Relaxed structures from a DFT study of the aqueous equilibrium [Ni(C6H6O7)(H2O)3] ⇌ [Ni(C6H5O7)(H2O)3]⁻ + H⁺; ligand, in any protonation state: citrate

They can include metastable forms and fragments. Learned potentials proposed many of the starting structures.

A dissolved species (6 C, 13 H, 1 Ni and 11 O atoms, charge -1, triplet), relaxed in B3LYP-D4 in a continuum of water:
31
pbc="F F F"
Ni -0.517 -0.033 -1.451
O -0.726 0.044 0.65
C 0.53 -0.067 1.361
C 0.461 -1.256 2.325
C 0.287 -2.662 1.746
O -0.219 -3.528 2.501
O 0.703 -2.895 0.567
C 0.76 1.214 2.208
C 0.499 2.52 1.46
O -0.664 2.615 0.919
O 1.373 3.406 1.409
C 1.695 -0.213 0.339
O 1.415 -0.118 -0.904
O 2.844 -0.37 0.785
H -0.352 -1.069 3.042
H 1.394 -1.278 2.911
H 1.779 1.194 2.611
H 0.055 1.185 3.054
O -0.774 -2.091 -1.413
O -0.108 -0.187 -3.513
O -2.586 0.124 -1.77
O -0.499 2.064 -1.676
H -1.03 0.988 0.786
H -0.196 -2.45 -0.675
H -0.454 -2.504 -2.229
H -0.477 0.542 -4.037
H 0.847 -0.169 -3.692
H -2.844 0.838 -2.375
H -2.984 -0.683 -2.136
H 0.35 2.371 -2.033
H -0.563 2.468 -0.77

A dissolved species (6 C, 15 H, 1 Ni and 12 O atoms, charge -1, triplet), relaxed in B3LYP-D4 in a continuum of water:
34
pbc="F F F"
Ni -1.39 -1.088 -0.738
O 1.828 0.972 2.764
C 1.554 0.897 1.351
C 2.89 0.998 0.615
C 2.869 0.697 -0.891
O 3.963 0.782 -1.497
O 1.771 0.372 -1.453
C 0.647 2.076 0.96
C -0.768 1.993 1.52
O -1.745 2.093 0.703
O -0.897 1.856 2.764
C 0.928 -0.514 1.107
O -0.331 -0.567 0.914
O 1.677 -1.507 1.184
H 3.306 2.008 0.752
H 3.607 0.3 1.073
H 1.118 2.981 1.376
H 0.629 2.198 -0.126
O -3.032 -0.243 0.271
O -2.627 -1.549 -2.376
O -0.966 0.783 -1.58
O 0.283 -1.833 -1.76
O -1.829 -2.978 0.073
H -1.256 1.418 -0.874
H -3.284 -2.239 -2.186
H -1.279 -3.139 0.858
H 0.991 -1.141 -1.684
H -2.726 0.661 0.548
H 0.975 1.197 3.187
H -1.642 -3.72 -0.525
H -3.803 -0.094 -0.298
H -2.124 -1.882 -3.138
H 0.644 -2.62 -1.322
H 0.018 0.83 -1.572

A dissolved species (6 C, 15 H, 1 Ni and 12 O atoms, charge -1, triplet), relaxed in B3LYP-D4 in a continuum of water:
34
pbc="F F F"
Ni -0.004 -0.391 -1.956
O 0.251 0.861 3.901
C -0.024 0.796 2.502
C 1.273 1.229 1.761
C 1.186 1.195 0.247
O 1.059 0.043 -0.282
O 1.24 2.268 -0.41
C -0.539 -0.608 2.131
C 0.463 -1.766 2.169
O 1.328 -1.812 3.076
O 0.325 -2.672 1.281
C -1.142 1.841 2.195
O -1.611 1.9 1.026
O -1.485 2.579 3.153
H 1.535 2.241 2.095
H 2.073 0.541 2.074
H -1.003 -0.58 1.142
H -1.337 -0.859 2.851
O 0.604 1.424 -2.809
O -0.589 -2.199 -1.109
O 1.656 -1.341 -2.861
O -1.097 -0.849 -3.709
O -1.729 0.513 -1.207
H -0.715 -1.592 -4.203
H -0.321 -2.977 -1.622
H -2.419 -0.149 -1.052
H -0.14 1.924 -3.179
H 2.315 -0.699 -3.171
H -0.288 1.62 4.208
H -1.616 0.986 -0.329
H 2.136 -1.91 -2.236
H -2.017 -1.108 -3.534
H -0.251 -2.359 -0.165
H 0.883 1.913 -1.975

A dissolved species (6 C, 15 H, 1 Ni and 12 O atoms, charge -1, triplet), relaxed in B3LYP-D4 in a continuum of water:
34
pbc="F F F"
Ni -0.047 -0.438 -1.934
O 0.307 0.86 3.914
C -0.009 0.774 2.525
C 1.245 1.257 1.742
C 1.122 1.202 0.231
O 1.024 0.039 -0.28
O 1.125 2.267 -0.441
C -0.479 -0.651 2.177
C 0.57 -1.768 2.187
O 1.461 -1.776 3.071
O 0.444 -2.681 1.306
C -1.18 1.769 2.249
O -1.69 1.796 1.096
O -1.521 2.501 3.212
H 1.471 2.284 2.059
H 2.083 0.61 2.039
H -0.979 -0.649 1.205
H -1.24 -0.93 2.926
O 0.554 1.358 -2.838
O -0.592 -2.237 -1.04
O 1.614 -1.399 -2.829
O -1.18 -0.926 -3.649
O -1.774 0.446 -1.164
H -0.703 -1.512 -4.259
H -0.343 -3.016 -1.56
H -1.667 0.913 -0.283
H -0.18 1.84 -3.249
H 2.283 -0.76 -3.126
H -0.251 1.599 4.235
H -2.139 1.113 -1.764
H 2.078 -1.974 -2.199
H -2.002 -1.397 -3.437
H -0.206 -2.387 -0.113
H 0.8 1.874 -2.01

A dissolved species (6 C, 9 H, 1 Ni and 9 O atoms, charge -1, triplet), relaxed in B3LYP-D4 in a continuum of water:
25
pbc="F F F"
Ni -0.457 1.416 0.839
O 0.748 0.442 -0.464
C 0.132 -0.853 -0.634
C 0.506 -1.726 0.57
C 0.187 -1.227 1.984
O 0.305 -2.05 2.913
O -0.145 -0.004 2.193
C 0.659 -1.471 -1.936
C 0.504 -0.561 -3.161
O 0.346 -1.082 -4.286
O 0.585 0.698 -2.953
C -1.416 -0.665 -0.691
O -1.869 0.407 -0.151
O -2.121 -1.541 -1.211
H 1.598 -1.884 0.545
H 0.046 -2.718 0.454
H 0.174 -2.437 -2.119
H 1.739 -1.662 -1.812
O 0.996 2.779 1.351
O -1.845 2.582 1.809
H 1.904 2.436 1.296
H -1.568 2.989 2.647
H 0.753 0.818 -1.416
H -2.683 2.129 2.003
H 0.923 3.184 2.231

A dissolved species (6 C, 13 H, 1 Ni and 11 O atoms, charge -1, triplet), relaxed in B3LYP-D4 in a continuum of water:
31
pbc="F F F"
Ni 1.298 0.81 0.388
O 0.036 -0.795 0.12
C -1.217 -0.405 -0.48
C -1.632 -1.505 -1.47
C -0.549 -1.846 -2.502
O 0.659 -1.894 -2.066
O -0.877 -2.09 -3.68
C -2.265 -0.187 0.643
C -2.027 -1.117 1.838
O -2.553 -2.255 1.835
O -1.288 -0.671 2.776
C -1.051 0.968 -1.19
O -0.057 1.686 -0.829
O -1.91 1.324 -2.015
H -1.837 -2.425 -0.897
H -2.558 -1.216 -1.979
H -3.266 -0.356 0.225
H -2.212 0.851 0.998
O 2.405 0.164 -1.319
O 2.653 -0.302 1.542
O 0.326 1.29 2.167
O 2.5 2.523 0.486
H 0.474 -1.363 -0.593
H 2.54 0.889 -1.95
H 1.876 -0.508 -1.805
H 3.575 -0.239 1.246
H 2.665 -0.05 2.48
H -0.209 2.092 2.07
H -0.33 0.558 2.421
H 2.046 3.316 0.155
H 2.783 2.752 1.387

A dissolved species (6 C, 11 H, 1 Ni and 10 O atoms, charge -1, triplet), relaxed in B3LYP-D4 in a continuum of water:
28
pbc="F F F"
Ni 0.74 0.591 1.209
O -0.208 0.658 -0.606
C -0.479 -0.713 -0.961
C 0.8 -1.314 -1.555
C 2.077 -1.306 -0.707
O 2.152 -0.591 0.35
O 3.032 -1.998 -1.121
C -1.617 -0.724 -1.992
C -2.878 0.018 -1.529
O -2.703 1.027 -0.765
O -3.994 -0.371 -1.942
C -0.883 -1.504 0.322
O -0.509 -1.004 1.436
O -1.509 -2.571 0.201
H 0.603 -2.352 -1.859
H 1.039 -0.758 -2.478
H -1.868 -1.754 -2.271
H -1.259 -0.213 -2.902
O 1.882 2.339 0.865
O -0.69 1.835 2.145
O 1.714 0.384 3.059
H -1.136 1.067 -0.548
H 1.74 2.686 -0.031
H 2.838 2.177 0.921
H -1.588 1.64 1.83
H -0.555 2.778 1.957
H 1.115 0.454 3.82
H 2.145 -0.481 3.154

A dissolved species (6 C, 15 H, 1 Ni and 12 O atoms, charge -1, triplet), relaxed in B3LYP-D4 in a continuum of water:
34
pbc="F F F"
Ni 0.087 -0.52 -1.868
O 0.103 1.065 3.922
C -0.133 0.916 2.522
C 1.167 1.355 1.791
C 1.134 1.221 0.28
O 1.059 0.035 -0.176
O 1.183 2.251 -0.443
C -0.593 -0.522 2.216
C 0.446 -1.642 2.328
O 1.314 -1.6 3.233
O 0.335 -2.608 1.502
C -1.277 1.902 2.133
O -1.718 1.878 0.951
O -1.669 2.681 3.038
H 1.379 2.396 2.067
H 1.983 0.722 2.17
H -1.042 -0.562 1.221
H -1.393 -0.764 2.936
O 0.749 1.226 -2.821
O -0.527 -2.274 -0.933
O 1.823 -1.502 -2.58
O -0.971 -1.079 -3.612
O -1.674 0.406 -1.233
H -0.409 -1.506 -4.279
H -0.237 -3.076 -1.393
H -1.616 0.919 -0.374
H 0.041 1.689 -3.295
H 2.181 -1.106 -3.391
H -0.468 1.82 4.176
H -2.008 1.039 -1.887
H 1.69 -2.441 -2.793
H -1.674 -1.722 -3.426
H -0.213 -2.379 0.026
H 0.95 1.781 -2.006

A dissolved species (6 C, 11 H, 1 Ni and 10 O atoms, charge -1, triplet), relaxed in B3LYP-D4 in a continuum of water:
28
pbc="F F F"
Ni -1.435 0.204 -0.429
O 0.487 0.791 -0.018
C 1.239 -0.425 0.164
C 1.616 -0.966 -1.219
C 0.492 -1.265 -2.219
O -0.694 -0.833 -2.016
O 0.807 -1.912 -3.241
C 2.496 -0.092 0.982
C 2.198 0.616 2.311
O 2.969 0.432 3.279
O 1.181 1.389 2.335
C 0.353 -1.471 0.91
O -0.911 -1.29 0.848
O 0.901 -2.422 1.491
H 2.214 -1.881 -1.1
H 2.271 -0.224 -1.706
H 3.121 0.593 0.385
H 3.084 -0.999 1.163
O -3.358 -0.584 -0.758
O -2.17 1.425 1.143
O -1.922 1.788 -1.733
H -1.417 1.732 -2.56
H -1.603 1.37 1.93
H -3.675 -1.14 -0.027
H 0.571 1.247 0.887
H -3.053 1.16 1.448
H -4.043 0.092 -0.88
H -1.718 2.665 -1.369

A dissolved species (6 C, 11 H, 1 Ni and 10 O atoms, charge -1, triplet), relaxed in B3LYP-D4 in a continuum of water:
28
pbc="F F F"
Ni -1.386 0.244 -0.431
O 0.539 0.812 -0.005
C 1.282 -0.411 0.168
C 1.658 -0.943 -1.219
C 0.536 -1.228 -2.225
O -0.646 -0.782 -2.025
O 0.848 -1.875 -3.247
C 2.54 -0.096 0.99
C 2.248 0.604 2.325
O 1.239 1.388 2.353
O 3.015 0.404 3.292
C 0.386 -1.457 0.901
O -0.876 -1.27 0.829
O 0.925 -2.415 1.48
H 2.251 -1.862 -1.106
H 2.319 -0.201 -1.699
H 3.172 0.589 0.399
H 3.12 -1.01 1.164
O -3.312 -0.534 -0.78
O -2.149 1.434 1.151
O -1.781 1.875 -1.705
H -2.55 2.41 -1.45
H -1.518 1.493 1.889
H -3.556 -1.215 -0.132
H 0.627 1.262 0.901
H -2.955 1.06 1.541
H -4.026 0.122 -0.739
H -1.949 1.604 -2.622

A dissolved species with 12 outer waters (6 C, 35 H, 1 Ni and 22 O atoms, charge -1, triplet), relaxed in B3LYP-D4 in a continuum of water:
64
pbc="F F F"
Ni 0.414 0.256 -1.206
O 1.397 0.956 0.508
C 1.533 -0.162 1.409
C 2.719 -1.022 0.951
C 2.694 -1.595 -0.464
O 3.42 -2.589 -0.697
O 1.997 -1.034 -1.375
C 1.784 0.381 2.823
C 0.675 1.313 3.311
O 0.303 1.251 4.51
O 0.195 2.123 2.452
C 0.226 -1.004 1.338
O -0.416 -0.939 0.243
O -0.122 -1.7 2.313
H 3.628 -0.399 1.01
H 2.855 -1.85 1.659
H 1.926 -0.445 3.526
H 2.718 0.965 2.797
O -1.073 1.685 -0.995
O 1.326 1.535 -2.624
O -0.638 -0.705 -2.754
H -1.758 1.44 -0.321
H -1.356 -1.244 -2.329
H 1.823 0.964 -3.271
H -1.544 1.791 -1.852
H 0.676 2.035 -3.142
H -0.104 -1.332 -3.309
H 0.864 1.63 1.028
O -2.991 1.185 0.846
H -2.885 1.985 1.411
H -2.897 0.423 1.473
O -2.467 1.219 4.665
H -1.483 1.248 4.717
H -2.665 1.976 4.078
O 0.832 -2.358 -4.317
H 1.436 -2.978 -3.828
H 0.359 -2.898 -4.967
O -2.523 -1.933 -1.242
H -1.925 -1.692 -0.502
H -3.203 -1.219 -1.261
O 2.757 -0.339 -3.909
H 2.702 -0.729 -3.006
H 2.136 -0.906 -4.408
O -4.308 0.218 -1.347
H -3.978 0.726 -2.104
H -3.933 0.678 -0.56
O -2.288 3.166 2.618
H -2.308 4.13 2.526
H -1.331 2.9 2.601
O -1.873 1.596 -3.634
H -2.771 1.468 -3.976
H -1.495 0.692 -3.536
O 0.044 -1.493 5.133
H 0.178 -0.522 5.129
H 0.034 -1.691 4.174
O 2.564 -3.93 -2.924
H 3.342 -4.15 -3.458
H 2.919 -3.42 -2.149
O -2.785 -0.782 2.748
H -1.909 -1.206 2.642
H -2.671 -0.141 3.49
O 3.443 2.339 -0.847
H 2.863 2.282 -1.63
H 2.916 1.847 -0.186

A dissolved species with 12 outer waters (6 C, 35 H, 1 Ni and 22 O atoms, charge -1, triplet), relaxed in B3LYP-D4 in a continuum of water:
64
pbc="F F F"
Ni 0.141 -0.109 -1.021
O 0.882 0.335 0.873
C 0.833 -0.881 1.645
C 2.084 -1.7 1.314
C 2.339 -2.054 -0.146
O 3.292 -2.842 -0.382
O 1.633 -1.553 -1.076
C 0.813 -0.526 3.142
C -0.349 0.384 3.532
O -0.909 0.241 4.639
O -0.676 1.279 2.673
C -0.445 -1.688 1.256
O -0.973 -1.389 0.132
O -0.861 -2.57 2.023
H 2.968 -1.137 1.657
H 2.072 -2.637 1.889
H 0.799 -1.439 3.747
H 1.745 0.017 3.375
O -1.384 1.295 -1.002
O 1.387 1.227 -2.018
O -0.697 -0.791 -2.85
H -1.981 1.385 -0.224
H -1.554 -1.231 -2.611
H 2.297 0.876 -2.206
H -1.265 2.183 -1.416
H 0.996 1.449 -2.89
H -0.11 -1.488 -3.237
H 0.27 0.958 1.363
O -4.006 3.068 2.952
H -3.143 3.54 2.962
H -3.905 2.428 3.697
O -1.071 3.558 -2.503
H -0.285 4.075 -2.27
H -0.782 2.974 -3.24
O -1.338 3.892 3.133
H -1.067 2.951 2.994
H -0.944 4.378 2.393
O -0.289 1.547 -4.228
H -0.088 1.448 -5.17
H -0.589 0.663 -3.908
O 4.925 -3.811 1.593
H 4.33 -3.462 0.885
H 5.588 -4.336 1.12
O -3.456 1.221 4.961
H -2.516 0.924 4.845
H -3.492 1.594 5.854
O 1.251 -2.554 -3.559
H 1.849 -2.149 -4.205
H 1.599 -2.274 -2.676
O -2.999 1.164 1.206
H -2.204 1.023 1.767
H -3.479 1.881 1.684
O -2.865 -2 -1.728
H -2.268 -2.01 -0.946
H -3.547 -1.34 -1.465
O 3.916 0.408 -2.48
H 4.125 -0.548 -2.633
H 4.336 0.883 -3.212
O 4.51 -2.259 -2.734
H 4.03 -2.679 -3.464
H 4.039 -2.562 -1.915
O -4.62 -0.123 -0.657
H -4.854 0.602 -1.256
H -4.04 0.291 0.022
